Relaxed structures from a DFT study of an ordered monolayer of the phosphonic acid C11H25O3P (R-PO(OH)2 → RPO3H* + H*, R = undecyl, H* on a surface anion) on bare α-Al2O3(0001)

They can include metastable forms, forms that only their symmetry keeps from distorting, and reference structures, such as a clean host or a free molecule. Many lattices were held, and may come from another functional. Learned potentials proposed many of the starting structures, and made any amorphous part.

A free molecule (11 C, 25 H, 3 O and 1 P atoms), relaxed in rev-vdW-DF2:
40
pbc="F F F"
O 0.969 0.188 -7.895
P -0.189 -0.126 -6.812
O -0.933 -1.378 -7.071
O -1.122 1.195 -6.817
C 0.701 0.047 -5.259
C -0.204 -0.111 -4.032
C 0.573 0.023 -2.721
C -0.309 -0.127 -1.482
C 0.462 0.027 -0.171
C -0.413 -0.119 1.074
C 0.362 0.041 2.382
C -0.508 -0.1 3.63
C 0.27 0.063 4.936
C -0.598 -0.075 6.187
C 0.194 0.09 7.484
H 0.858 -0.363 -8.694
H -1.999 1 -7.198
H 1.2 1.031 -5.265
H 1.493 -0.721 -5.268
H -0.704 -1.094 -4.071
H -1.003 0.65 -4.065
H 1.078 1.007 -2.695
H 1.378 -0.736 -2.692
H -0.805 -1.115 -1.503
H -1.121 0.625 -1.519
H 0.958 1.016 -0.154
H 1.275 -0.723 -0.135
H -1.227 0.63 1.038
H -0.908 -1.108 1.06
H 0.858 1.03 2.393
H 1.176 -0.708 2.418
H -1.322 0.65 3.595
H -1.004 -1.089 3.621
H 0.767 1.052 4.945
H 1.084 -0.687 4.972
H -1.409 0.674 6.149
H -1.093 -1.063 6.177
H 0.992 -0.666 7.559
H 0.672 1.082 7.531
H -0.45 -0.013 8.37

A free molecule (11 C, 25 H, 3 O and 1 P atoms), relaxed in rev-vdW-DF2:
40
pbc="F F F"
O 1.035 -1.278 -6.737
P 0.058 0.003 -6.872
O -0.755 0.005 -8.108
O 1.039 1.282 -6.739
C -0.788 0.003 -5.285
C 0.127 0.003 -4.053
C -0.666 0.002 -2.745
C 0.231 0.002 -1.507
C -0.546 0 -0.191
C 0.356 -0.002 1.043
C -0.413 -0.002 2.364
C 0.495 -0.005 3.594
C -0.268 -0.003 4.918
C 0.642 -0.004 6.147
C -0.133 -0.002 7.464
H 1.135 -1.73 -7.596
H 1.12 1.746 -7.594
H -1.444 0.891 -5.29
H -1.444 -0.884 -5.29
H 0.786 -0.881 -4.086
H 0.786 0.887 -4.086
H -1.33 0.886 -2.718
H -1.329 -0.883 -2.719
H 0.895 0.886 -1.538
H 0.896 -0.882 -1.54
H -1.211 -0.884 -0.159
H -1.211 0.884 -0.157
H 1.021 -0.886 1.008
H 1.022 0.881 1.009
H -1.077 0.882 2.402
H -1.079 -0.885 2.4
H 1.158 -0.89 3.557
H 1.162 0.878 3.557
H -0.935 -0.885 4.958
H -0.932 0.882 4.958
H 1.304 -0.888 6.107
H 1.307 0.877 6.106
H 0.542 -0.002 8.333
H -0.781 -0.889 7.543
H -0.778 0.888 7.542

A free molecule (11 C, 25 H, 3 O and 1 P atoms), relaxed in rev-vdW-DF2:
40
pbc="F F F"
O 0.708 0.006 -7.937
P -0.4 0.318 -6.794
O -1.092 1.612 -6.913
O -1.434 -0.92 -6.909
C 0.541 0.05 -5.278
C -0.328 0.156 -4.019
C 0.49 0.003 -2.736
C -0.358 0.113 -1.469
C 0.454 -0.025 -0.181
C -0.395 0.082 1.086
C 0.412 -0.056 2.376
C -0.44 0.052 3.641
C 0.363 -0.094 4.933
C -0.491 0.012 6.198
C 0.322 -0.144 7.482
H 0.567 0.568 -8.723
H -1.022 -1.749 -7.214
H 1.337 0.815 -5.269
H 1.04 -0.933 -5.338
H -1.117 -0.615 -4.049
H -0.844 1.131 -4.018
H 1.012 -0.973 -2.745
H 1.282 0.775 -2.714
H -1.146 -0.664 -1.487
H -0.886 1.084 -1.466
H 0.985 -0.996 -0.185
H 1.241 0.753 -0.159
H -1.182 -0.696 1.063
H -0.926 1.053 1.088
H 0.942 -1.027 2.374
H 1.2 0.721 2.399
H -1.231 -0.721 3.614
H -0.966 1.026 3.645
H 0.889 -1.067 4.929
H 1.154 0.679 4.962
H -1.011 0.986 6.203
H -1.283 -0.758 6.164
H 1.101 0.632 7.554
H 0.827 -1.123 7.514
H -0.312 -0.065 8.378

A free molecule (11 C, 25 H, 3 O and 1 P atoms), relaxed in rev-vdW-DF2:
40
pbc="F F F"
O 0.915 -0.155 -7.987
P -0.206 -0.218 -6.825
O -1.086 -1.389 -6.977
O -0.949 1.222 -6.923
C 0.688 -0.074 -5.265
C -0.229 -0.132 -4.038
C 0.554 -0.055 -2.727
C -0.338 -0.125 -1.488
C 0.444 -0.033 -0.178
C -0.439 -0.105 1.067
C 0.348 -0.004 2.374
C -0.53 -0.071 3.623
C 0.261 0.038 4.926
C -0.611 -0.026 6.18
C 0.195 0.087 7.473
H 1.265 0.741 -8.15
H -1.809 1.144 -7.381
H 1.273 0.862 -5.279
H 1.411 -0.907 -5.252
H -0.956 0.698 -4.083
H -0.816 -1.066 -4.071
H 1.293 -0.878 -2.693
H 1.14 0.884 -2.704
H -0.915 -1.068 -1.506
H -1.083 0.692 -1.527
H 1.193 -0.847 -0.142
H 1.019 0.912 -0.163
H -1.01 -1.053 1.056
H -1.191 0.705 1.03
H 0.921 0.942 2.382
H 1.099 -0.815 2.411
H -1.1 -1.019 3.62
H -1.283 0.738 3.584
H 0.832 0.986 4.929
H 1.015 -0.771 4.966
H -1.364 0.782 6.139
H -1.18 -0.973 6.178
H -0.452 0.04 8.362
H 0.933 -0.727 7.551
H 0.748 1.04 7.511

A slab (8 Al, 11 C, 25 H, 15 O and 1 P atoms), relaxed in rev-vdW-DF2 with the first 5 atoms held:
60
Lattice="4.4914 -1.5559 0 -0.8983 4.6676 0 0 0 42" pbc="T T F"
Al 0.001 0 1
O 2.917 -0.966 1.137
O 1.299 1.069 1.137
O 3.871 1.453 1.137
Al 0.899 2.593 2.002
Al 2.696 0.518 2.299
O -0.219 1.62 3.292
O 2.299 2.109 3.307
O 0.618 4.041 3.297
Al 0.007 0.004 4.18
Al 0.901 2.581 4.643
O 3.095 -1.069 5.511
O 1.079 0.939 5.494
O -0.614 3.207 5.503
Al 2.68 0.536 6.391
Al 3.526 3.033 6.793
O 2.433 1.909 7.624
O 1.561 -0.35 7.69
O 4.207 -0.116 7.79
H 0.853 3.395 7.986
H 3.652 -0.173 8.607
Al 1.518 1.191 9.034
O 1.014 2.733 9.842
O 0.468 0.103 10.129
O 3.006 0.868 10.059
P -0.276 3.283 10.485
C -0.124 3.066 12.263
H 1.974 3.578 12.304
H -0.041 1.973 12.394
H 3.417 1.819 12.733
H 1.811 0.193 12.892
C 1.069 3.766 12.91
H 1.426 2.182 14.33
C 1.279 3.28 14.345
H 4.278 -0.899 14.495
H 0.352 3.446 14.928
C 3.349 -0.744 15.075
H 3.2 0.352 15.122
H 2.788 2.277 16.434
C 2.638 3.373 16.488
H 1.143 0.745 16.676
H 1.704 3.518 17.065
C 0.207 0.888 17.25
H 0.056 1.983 17.311
H -0.361 3.894 18.596
C 0.382 0.321 18.658
H 2.476 0.809 18.86
H 3.934 -1.096 19.227
C 1.536 0.951 19.428
H 1.381 2.046 19.481
C 1.71 0.4 20.843
H 0.975 3.974 20.797
H 3.8 0.894 21.039
H 0.772 0.543 21.412
C 2.862 1.05 21.602
H 2.704 2.144 21.624
H 3.208 -0.558 23.04
C 3.024 0.53 23.029
H 3.869 1.017 23.544
H 2.114 0.717 23.624

A slab (8 Al, 11 C, 25 H, 15 O and 1 P atoms), relaxed in rev-vdW-DF2 with the first 5 atoms held:
60
Lattice="4.4914 -1.5559 0 -0.8983 4.6676 0 0 0 42" pbc="T T F"
Al 0.001 0 1
O 2.917 -0.966 1.137
O 1.299 1.069 1.137
O 3.871 1.453 1.137
Al 0.899 2.593 2.002
Al 2.696 0.518 2.299
O -0.219 1.621 3.293
O 2.3 2.109 3.306
O 0.618 4.041 3.297
Al 0.007 0.004 4.18
Al 0.901 2.581 4.643
O 3.096 -1.07 5.51
O 1.081 0.942 5.496
O -0.615 3.208 5.505
Al 2.686 0.535 6.398
Al 3.527 3.037 6.79
O 2.436 1.915 7.638
O 1.561 -0.345 7.686
O 4.186 -0.102 7.769
H 0.839 3.396 7.974
H 3.652 -0.209 8.592
Al 1.528 1.201 9.046
O 0.984 2.729 9.855
O 0.418 0.106 10.041
O 2.974 0.878 10.141
P -0.295 3.315 10.486
C -0.055 3.355 12.27
H 1.63 -0.549 12.411
H 1.203 1.606 12.362
H 3.514 2.203 12.725
H 4.034 -0.24 12.889
C 0.37 2.049 12.935
C 0.8 2.287 14.384
H 1.601 3.052 14.392
H 2.131 0.593 14.54
H -0.041 2.73 14.952
C 1.304 1.049 15.117
H 0.503 0.286 15.156
C 1.787 1.362 16.533
H 2.581 2.133 16.481
H 3.137 -0.315 16.712
H 0.962 1.822 17.109
C 2.318 0.151 17.292
H 0.625 4.051 17.362
H 3.614 1.261 18.622
C 2.819 0.494 18.695
H 4.177 -1.175 18.894
H 2 0.964 19.271
C 3.352 -0.709 19.466
H 1.661 3.189 19.53
H 0.146 1.952 20.815
C 3.838 -0.368 20.874
H -0.202 4.185 21.087
H 3.014 0.101 21.444
C 3.456 3.09 21.648
H 2.66 2.324 21.687
C 0.317 0.316 23.066
H 1.126 1.067 23.058
H -0.205 4.093 23.596
H 3.977 -0.821 23.658

A slab (8 Al, 11 C, 25 H, 15 O and 1 P atoms), relaxed in rev-vdW-DF2 with the first 5 atoms held:
60
Lattice="4.4914 -1.5559 0 -0.8983 4.6676 0 0 0 42" pbc="T T F"
Al 0.001 0 1
O 2.917 -0.966 1.137
O 1.299 1.069 1.137
O 3.871 1.453 1.137
Al 0.899 2.593 2.002
Al 2.694 0.519 2.3
O -0.22 1.625 3.307
O 2.296 2.114 3.295
O 0.615 4.043 3.292
Al -0.895 4.664 4.174
Al 0.89 2.592 4.647
O 1.132 0.953 5.496
O 3.859 1.706 5.506
O 2.188 3.597 5.504
Al 2.726 0.522 6.426
Al 4.451 -1.49 6.764
O 4.106 0.06 7.596
O 1.494 -0.478 7.728
O 2.352 2.003 7.701
H 1.526 0.106 8.545
H 2.897 1.69 8.505
Al 0.71 2.499 8.781
O 3.776 1.639 9.804
O 0.83 0.962 9.854
O 1.938 3.344 9.992
P 3.39 3.041 10.369
C 3.6 2.954 12.151
H 2.78 0.963 12.256
H 0.179 4.275 12.286
H -0.16 0.848 12.575
C 2.736 1.899 12.841
H 1.678 2.218 12.824
C 3.198 1.644 14.277
H -0.228 2.899 14.26
H 2.412 -0.362 14.433
H 3.165 2.59 14.851
C 2.397 0.578 15.017
H 1.335 0.885 15.069
H 3.986 0.005 16.367
C 2.922 0.306 16.426
H 1.249 2.963 16.589
H 2.908 1.245 17.011
C 1.243 3.901 17.177
H 0.18 4.205 17.245
H 2.843 3.316 18.512
C 1.782 3.625 18.58
H 1.002 1.619 18.75
H 2.678 -0.103 19.165
C 0.993 2.56 19.333
H -0.069 2.868 19.386
H 2.566 1.967 20.701
C 1.507 2.287 20.746
H 0.716 0.288 20.912
H 1.5 3.227 21.329
H 4.125 -0.009 21.505
C 0.693 1.231 21.487
H 2.223 0.64 22.929
C 1.174 0.979 22.914
H 0.566 0.209 23.416
H 1.116 1.899 23.52

A slab (8 Al and 12 O atoms), relaxed in rev-vdW-DF2 with the first 5 atoms held:
20
Lattice="4.4914 -1.5559 0 -0.8983 4.6676 0 0 0 42" pbc="T T F"
Al 0.001 0 1
O 2.917 -0.966 1.137
O 1.299 1.069 1.137
O 3.871 1.453 1.137
Al 0.899 2.593 2.002
Al 2.695 0.519 2.302
O -0.218 1.623 3.299
O 2.299 2.113 3.297
O 0.615 4.043 3.297
Al 0.002 0.001 4.172
Al 0.896 2.588 4.646
O 1.122 0.959 5.504
O 3.866 1.663 5.512
O 2.191 3.595 5.506
Al 2.716 0.49 6.5
Al 3.555 3.068 6.739
O 4.028 -0.008 7.673
O 2.542 2.081 7.746
O 1.445 -0.175 7.813
Al 1.093 1.504 8.272

A slab (24 Al, 22 C, 50 H, 42 O and 2 P atoms), relaxed in rev-vdW-DF2 with the first 15 atoms held:
140
Lattice="1.7966 12.4468 0 -4.4914 1.5559 0 0 0 42" pbc="T T F"
Al -4.49 1.556 1
Al -0.897 4.668 1
Al -1.796 9.335 1
O -1.574 0.59 1.137
O -3.192 2.625 1.137
O -0.621 3.009 1.137
O -2.472 5.258 1.137
O 0.401 5.737 1.137
O -1.519 7.677 1.137
O 1.121 8.369 1.137
O -0.498 10.404 1.137
O -2.417 12.344 1.137
Al -3.592 4.149 2.002
Al 0.001 7.261 2.002
Al -0.897 11.929 2.002
Al -1.795 2.074 2.303
Al -2.694 6.743 2.297
Al 0.9 9.855 2.299
O -0.216 1.626 3.299
O -2.193 3.671 3.307
O -3.871 5.605 3.308
O -1.111 6.284 3.295
O -3.093 8.325 3.292
O -0.285 8.711 3.292
O -2.01 10.962 3.296
O 0.505 11.453 3.294
O -1.178 13.383 3.313
Al -0.008 0.01 4.186
Al -0.898 4.67 4.191
Al -1.798 9.331 4.178
Al -3.575 4.159 4.642
Al -0.004 7.254 4.623
Al -0.89 11.935 4.644
O -3.166 9.795 5.447
O -3.376 2.515 5.507
O -0.609 3.21 5.502
O -2.262 5.176 5.519
O 0.193 5.635 5.534
O -1.513 7.874 5.499
O -0.667 10.306 5.487
O -2.44 12.554 5.514
O 0.432 12.913 5.529
Al -1.8 2.081 6.44
Al -2.722 6.782 6.442
Al 0.893 9.782 6.367
Al -0.855 4.62 6.802
Al -1.756 9.34 6.802
Al -2.614 13.953 6.794
O -2.021 3.568 7.648
O -0.208 8.933 7.592
O -2.223 10.924 7.597
H -1.472 11.555 7.634
O -2.891 1.084 7.66
O -0.399 1.515 7.726
O -3.792 5.767 7.679
O -2.905 8.237 7.653
O -1.2 6.236 7.803
O 0.629 11.497 7.915
Al -3.551 4.136 8.277
Al 0.158 7.404 8.335
H -1.817 6.156 8.565
H 1.019 10.891 8.592
Al -1.634 0.726 8.904
O -3.582 3.871 10.043
O -0.089 7.462 10.071
O 1.403 12.567 10.109
O -2.367 1.642 10.275
O -3.109 11.049 10.529
P -3.647 2.418 10.627
H -2.24 10.504 10.634
P 0.096 8.711 11.014
O -1.074 9.643 11.048
C -3.731 2.515 12.41
H -1.715 3.379 12.382
H 0.965 7.026 12.434
C 0.446 7.979 12.634
H -0.205 1.432 12.66
H -3.806 1.462 12.73
H -3.256 5.28 12.876
C -2.551 3.241 13.092
H -0.531 7.735 13.088
H -2.235 10.623 13.065
H 0.405 10.792 13.206
C -3.191 10.399 13.569
C -2.948 4.593 13.688
H -2.158 2.599 13.902
H -0.954 5.427 13.883
C 0.665 10.143 14.064
H -3.839 4.452 14.329
H -2.931 9.782 14.45
C -1.835 5.228 14.522
H -2.558 7.271 14.471
H -1.923 12.635 14.482
H -0.287 9.924 14.585
H -1.045 0.407 14.772
C -2.876 12.434 15.011
C -2.27 6.513 15.227
H -1.498 4.497 15.285
H -0.29 7.327 15.572
C 1.075 12.183 15.593
H -3.189 6.312 15.813
H -2.604 11.758 15.847
H -3.281 2.229 15.854
C -1.203 7.096 16.154
H -1.979 9.113 16.155
H 0.165 11.975 16.19
H -0.506 2.454 16.332
C -4.178 2.007 16.464
H -0.901 6.325 16.891
C -1.666 8.351 16.894
C -0.183 1.74 17.117
H 0.31 9.166 17.21
H -2.037 13.759 17.255
H -2.715 4.172 17.389
H -2.573 8.117 17.485
H -1.085 1.526 17.721
H -1.42 10.96 17.724
C -0.601 8.96 17.805
H 0.082 4.411 17.923
C -3.613 3.954 18
C -1.057 10.248 18.492
H -0.301 8.22 18.573
C 0.411 3.679 18.688
H 0.907 11.129 18.658
H -3.284 3.228 18.77
H -2.111 6.087 18.943
H -1.928 10.034 19.141
H -0.784 12.94 19.232
H -0.485 3.463 19.303
C 0.042 10.922 19.315
H 0.706 6.352 19.524
C -3.001 5.873 19.564
C -0.418 12.218 19.982
H 0.409 10.216 20.083
H -2.669 5.137 20.321
C -3.464 7.152 20.26
H 0.399 12.702 20.541
H -1.245 12.031 20.688
H 0.171 5.4 20.925
H -2.66 7.598 20.866

A slab (24 Al, 22 C, 50 H, 42 O and 2 P atoms), relaxed in rev-vdW-DF2 with the first 15 atoms held:
140
Lattice="1.7966 12.4468 0 -4.4914 1.5559 0 0 0 42" pbc="T T F"
Al -4.49 1.556 1
Al -0.897 4.668 1
Al -1.796 9.335 1
O -1.574 0.59 1.137
O -3.192 2.625 1.137
O -0.621 3.009 1.137
O -2.472 5.258 1.137
O 0.401 5.737 1.137
O -1.519 7.677 1.137
O 1.121 8.369 1.137
O -0.498 10.404 1.137
O -2.417 12.344 1.137
Al -3.592 4.149 2.002
Al 0.001 7.261 2.002
Al -0.897 11.929 2.002
Al -1.799 2.075 2.294
Al -2.692 6.746 2.301
Al 0.9 9.85 2.308
O -0.227 1.626 3.289
O -2.197 3.665 3.292
O -3.883 5.6 3.29
O -1.109 6.29 3.297
O -3.083 8.337 3.311
O -0.27 8.713 3.303
O -2.011 10.953 3.313
O 0.492 11.448 3.294
O -1.183 13.38 3.3
Al -0.904 4.669 4.173
Al -1.773 9.337 4.222
Al 1.783 12.444 4.152
Al -3.606 4.159 4.62
Al 0.026 7.258 4.638
Al -0.913 11.92 4.663
O -1.39 0.495 5.515
O -3.411 2.529 5.469
O -0.621 3.22 5.516
O -2.299 5.154 5.465
O 0.238 5.591 5.505
O -1.491 7.911 5.485
O -3.171 9.805 5.542
O -0.674 10.3 5.539
O -2.462 12.551 5.496
Al -1.853 2.108 6.419
Al -2.628 6.781 6.367
Al 0.889 9.801 6.489
Al -4.479 1.551 6.708
Al -0.939 4.641 6.77
Al -1.8 9.379 6.902
O -2.959 1.14 7.578
O -2.052 3.533 7.627
O -1.318 6.202 7.553
O -0.353 1.584 7.714
O -2.981 8.177 7.695
O -0.268 8.885 7.73
O -2.155 10.954 7.737
O 0.578 11.37 7.71
O 0.563 4.112 7.846
Al -0.065 7.223 8.205
H -0.99 1.398 8.451
H -3.605 6.365 8.458
H 1.055 10.988 8.503
Al -1.041 12.127 8.536
Al -3.358 4.016 8.646
O -2.323 12.666 9.838
O -2.516 5.181 9.921
O 0.221 12.68 9.873
O -3.746 2.834 10.026
O -0.294 6.627 9.97
P 1.677 12.48 10.373
P -1.593 6.118 10.681
H -3.207 7.675 10.665
O -2.399 7.394 11.182
H -0.466 4.401 11.782
H -2.888 11.077 12.136
H -0.209 11.289 12.146
C -1.052 5.261 12.163
C 1.646 12.424 12.167
H -3.056 4.449 12.38
H -0.437 1.001 12.465
H -3.602 1.38 12.509
H -0.354 5.896 12.732
C 0.688 11.395 12.783
C -2.219 4.761 13.03
C 1.294 10.02 13.073
H -1.542 2.735 13.208
H -0.549 8.882 13.199
H -2.59 5.589 13.661
H -3.257 8.746 13.706
H -2.279 11.711 13.678
H 0.327 11.802 13.745
C -1.806 3.567 13.892
C 0.303 9.154 13.853
H -3.862 3.049 14.343
H -0.883 3.802 14.453
C 0.89 7.894 14.489
H -2.387 1.01 14.621
H -0.13 9.773 14.666
H -1.047 6.991 14.845
C -2.888 3.091 14.863
H -2.698 9.716 15.071
H 0.615 5.182 15.349
C -0.124 7.219 15.414
C -2.574 1.717 15.453
H -3.011 3.83 15.677
H 1.669 11.971 15.76
H -1.627 1.764 16.024
C 0.364 5.949 16.109
H -1.289 11.527 16.069
H -0.432 7.952 16.188
C -1.881 13.591 16.341
H -1.647 5.294 16.542
H -3.185 7.71 16.651
H -0.171 3.299 16.921
C -1.532 12.214 16.904
C -0.683 5.395 17.077
H 0.949 9.887 17.131
H -3.879 1.84 17.178
H -0.607 12.292 17.509
H -1.915 9.564 17.609
C -0.322 4.056 17.716
C -2.64 11.597 17.755
H -0.863 6.14 17.876
H -2.36 3.494 18.162
H -3.845 5.697 18.243
C -2.23 10.274 18.4
H -0.931 1.432 18.532
H -2.938 12.313 18.548
H 0.257 7.942 18.61
C -1.391 3.557 18.69
H -1.336 10.439 19.033
H -2.636 7.576 19.065
C 1.155 8.078 19.24
C -1.056 2.202 19.312
H -1.529 4.311 19.488
H -0.114 2.249 19.884
C -2.924 8.295 19.851
H -1.85 1.859 19.994
H 0.858 8.779 20.042
H 0.749 6.287 20.434
H -2.058 8.415 20.521

A slab (24 Al, 22 C, 50 H, 42 O and 2 P atoms), relaxed in rev-vdW-DF2 with the first 15 atoms held:
140
Lattice="1.7966 12.4468 0 -4.4914 1.5559 0 0 0 42" pbc="T T F"
Al -4.49 1.556 1
Al -0.897 4.668 1
Al -1.796 9.335 1
O -1.574 0.59 1.137
O -3.192 2.625 1.137
O -0.621 3.009 1.137
O -2.472 5.258 1.137
O 0.401 5.737 1.137
O -1.519 7.677 1.137
O 1.121 8.369 1.137
O -0.498 10.404 1.137
O -2.417 12.344 1.137
Al -3.592 4.149 2.002
Al 0.001 7.261 2.002
Al -0.897 11.929 2.002
Al -1.798 2.066 2.302
Al -2.692 6.748 2.292
Al 0.9 9.855 2.309
O -0.213 1.619 3.301
O -2.192 3.661 3.307
O -3.87 5.591 3.289
O -1.117 6.286 3.286
O -3.087 8.335 3.299
O -0.287 8.709 3.295
O -2.015 10.961 3.298
O 0.497 11.454 3.306
O -1.179 13.387 3.312
Al -0.889 4.666 4.14
Al -1.789 9.35 4.205
Al 1.791 12.44 4.203
Al -3.596 4.131 4.629
Al 0.011 7.271 4.622
Al -0.9 11.923 4.664
O 0.218 5.589 5.448
O -1.379 0.51 5.539
O -3.406 2.531 5.538
O -0.609 3.192 5.516
O -2.283 5.163 5.497
O -1.508 7.876 5.5
O -3.198 9.807 5.501
O -0.695 10.281 5.507
O -2.436 12.557 5.505
Al -2.691 6.766 6.359
Al -1.852 2.076 6.478
Al 0.872 9.852 6.503
Al -0.879 4.635 6.695
Al -1.903 9.325 6.839
Al -2.699 13.942 6.82
H -0.652 7.088 7.512
O -1.976 3.569 7.615
O -2.96 8.113 7.634
O -0.316 8.814 7.637
O -2.937 1.113 7.67
O -3.836 5.786 7.73
O -1.075 6.193 7.696
O -2.24 10.86 7.677
O 0.601 11.343 7.686
O -0.292 1.538 7.878
Al -0.974 11.904 8.257
Al -3.401 4.168 8.364
H -0.114 9.046 8.562
H -0.714 1.276 8.784
Al 0.595 5.701 8.867
O -2.995 4.532 10.056
O -2.545 7.033 10.064
O -1.089 11.94 10.058
O -0.587 5.445 10.215
O -0.805 0.94 10.309
P -2.068 5.666 10.581
H -3.9 1.962 10.813
P -0.326 12.945 10.952
O -3.027 1.734 11.298
H -1.686 7.794 12.229
H 0.611 11.253 12.291
C -2.165 5.699 12.376
C 0.028 12.159 12.539
H -3.243 5.729 12.62
H -1.755 4.759 12.786
H -0.359 6.814 12.863
C -1.454 6.955 12.91
H -0.164 1.099 12.995
H -0.93 11.817 12.97
C -0.989 0.598 13.53
H -2.38 2.266 13.559
H -1.932 9.451 13.786
C -1.818 1.646 14.278
C -1.883 7.369 14.32
H 1.294 12.384 14.271
H -2.981 7.247 14.412
H -0.225 3.092 14.499
C -1.536 8.83 14.614
H -0.436 8.972 14.599
H -2.572 1.139 14.911
C -0.935 2.541 15.15
H -1.435 6.702 15.081
H -2.425 11.362 15.216
H -2.322 4.196 15.365
H -0.304 1.91 15.805
C -2.112 9.348 15.931
C -1.708 3.541 16.012
H -3.187 9.079 15.978
C -1.978 10.861 16.099
H -0.907 11.146 16.1
H -0.091 4.959 16.239
H 1.46 11.823 16.608
H -2.425 2.993 16.655
H -1.633 8.831 16.785
C -0.791 4.394 16.889
H -2.165 6.043 17.202
H 0.776 9.516 17.366
C -2.653 11.39 17.365
H -0.153 3.73 17.503
C -2.584 12.909 17.507
H -1.523 13.23 17.517
C -1.523 5.375 17.807
H -1.02 1.397 17.952
H 0.156 6.723 17.978
H -2.193 10.914 18.253
H -2.21 4.815 18.472
C -0.563 6.214 18.651
H -3.989 2.859 18.841
H 0.148 11.55 18.752
C 1.203 11.888 18.754
C -0.552 0.966 18.856
H -1.843 7.943 18.893
H 0.047 5.543 19.286
C -1.244 7.264 19.53
H 0.514 8.505 19.669
H -2.831 12.997 19.659
H -2.304 1.198 20.135
C -1.248 1.512 20.102
H -1.224 2.614 20.129
H -1.968 6.771 20.208
C -0.248 8.084 20.351
H -1.416 9.923 20.48
H -0.764 1.144 21.022
H 0.3 7.41 21.035
C -0.895 9.215 21.148
H -0.146 9.786 21.72
H -1.64 8.828 21.862

A slab (24 Al, 22 C, 50 H, 42 O and 2 P atoms), relaxed in rev-vdW-DF2 with the first 15 atoms held:
140
Lattice="1.7966 12.4468 0 -4.4914 1.5559 0 0 0 42" pbc="T T F"
Al -4.49 1.556 1
Al -0.897 4.668 1
Al -1.796 9.335 1
O -1.574 0.59 1.137
O -3.192 2.625 1.137
O -0.621 3.009 1.137
O -2.472 5.258 1.137
O 0.401 5.737 1.137
O -1.519 7.677 1.137
O 1.121 8.369 1.137
O -0.498 10.404 1.137
O -2.417 12.344 1.137
Al -3.592 4.149 2.002
Al 0.001 7.261 2.002
Al -0.897 11.929 2.002
Al -1.795 2.075 2.292
Al -2.696 6.746 2.299
Al 0.9 9.849 2.313
O -0.22 1.61 3.281
O -2.202 3.662 3.279
O -3.888 5.601 3.269
O -1.119 6.306 3.289
O -3.085 8.343 3.305
O -0.281 8.716 3.315
O -2.004 10.953 3.321
O 0.503 11.444 3.32
O -1.17 13.379 3.311
Al -4.483 1.563 4.191
Al -0.909 4.677 4.152
Al -1.793 9.325 4.215
Al -3.601 4.165 4.607
Al -0.878 11.915 4.65
Al -0.006 7.253 4.653
O -0.643 3.184 5.441
O -2.29 5.143 5.436
O -1.367 0.494 5.542
O -3.437 2.537 5.505
O 0.229 5.605 5.451
O -3.201 9.826 5.533
O -2.401 12.571 5.496
O -1.51 7.91 5.563
O -0.669 10.272 5.566
Al -1.872 2.107 6.352
Al 0.966 9.889 6.418
Al -2.712 6.718 6.488
Al -0.886 4.618 6.706
Al -1.865 9.303 6.853
Al -2.679 13.989 6.85
O -2.883 1.103 7.606
O -1.991 3.482 7.573
O 0.606 4.215 7.6
O -1.334 6.13 7.562
O -2.987 8.204 7.72
O -2.203 10.863 7.688
O 0.639 11.298 7.69
O -0.197 1.564 7.952
O -0.331 8.752 7.965
Al -0.925 11.931 8.228
Al -3.294 4.325 8.322
Al -0.072 6.945 8.382
H -0.961 1.616 8.569
H 0.058 9.399 8.593
O -2.622 4.85 9.903
O -0.89 12.094 10.026
O -0.532 6.494 10.095
O -3.811 1.911 10.59
P -1.439 5.395 10.698
H -0.486 1.001 10.85
O -1.361 1.625 10.936
P -0.977 13.332 10.946
H -0.926 3.269 11.003
O -0.495 4.175 11.052
H -2.834 6.762 12.059
H 1.187 10.604 12.154
H -2.19 10.793 12.188
H -3.377 4.235 12.28
C -2.095 5.972 12.274
C -1.245 12.696 12.613
C -2.441 11.737 12.703
H -1.272 6.419 12.859
C -2.749 4.785 13.001
H -0.321 12.204 12.967
H -3.203 1.136 13.255
H -1.963 4.079 13.325
H -0.363 9.243 13.7
H -0.593 2.066 13.844
H 0.192 4.426 13.929
H 0.806 7.929 13.91
C -3.614 5.157 14.205
C -2.841 11.466 14.153
C 0.5 8.915 14.313
H 1.367 10.869 14.632
C 0.063 2.394 14.676
H -1.959 11.098 14.716
H -3.74 3.102 14.867
H -2.984 5.537 15.03
H -1.945 8.07 15.378
H -2.284 1.148 15.459
H -0.77 6.776 15.661
H -1.452 3.501 15.765
C 0.068 8.77 15.772
C -0.782 2.632 15.927
C -1.076 7.785 16.005
H -0.232 9.767 16.155
C -1.616 1.407 16.304
H -0.942 0.536 16.43
H 0.941 8.465 16.382
H -0.124 2.908 16.77
H -2.19 12.606 16.988
H -3.518 7.005 17.097
H -2.341 5.72 17.403
H -3.109 2.463 17.47
C -1.508 7.715 17.471
C -2.458 1.571 17.57
C -2.65 6.733 17.73
H -1.812 8.726 17.809
H -0.873 11.894 17.924
C -1.525 12.788 17.855
H -0.636 7.436 18.097
H -1.796 1.771 18.435
H 0.582 9.965 18.472
H -0.595 4.385 18.797
H -3.897 4.671 19.11
H 1.476 12.233 19.068
C -2.372 12.888 19.123
C -3.091 6.673 19.193
C 1.243 10.098 19.347
C 0.267 4.12 19.439
H -2.604 10.754 19.378
H -3.412 7.682 19.522
H -2.224 6.407 19.828
H -1.712 13.04 19.999
C 0.401 10.17 20.619
H -0.263 11.05 20.606
H -0.232 9.275 20.737
C -0.178 4.057 20.899
H -0.999 3.337 21.041
H -0.531 5.042 21.248
H 1.039 10.25 21.515
H -3.838 5.308 21.554
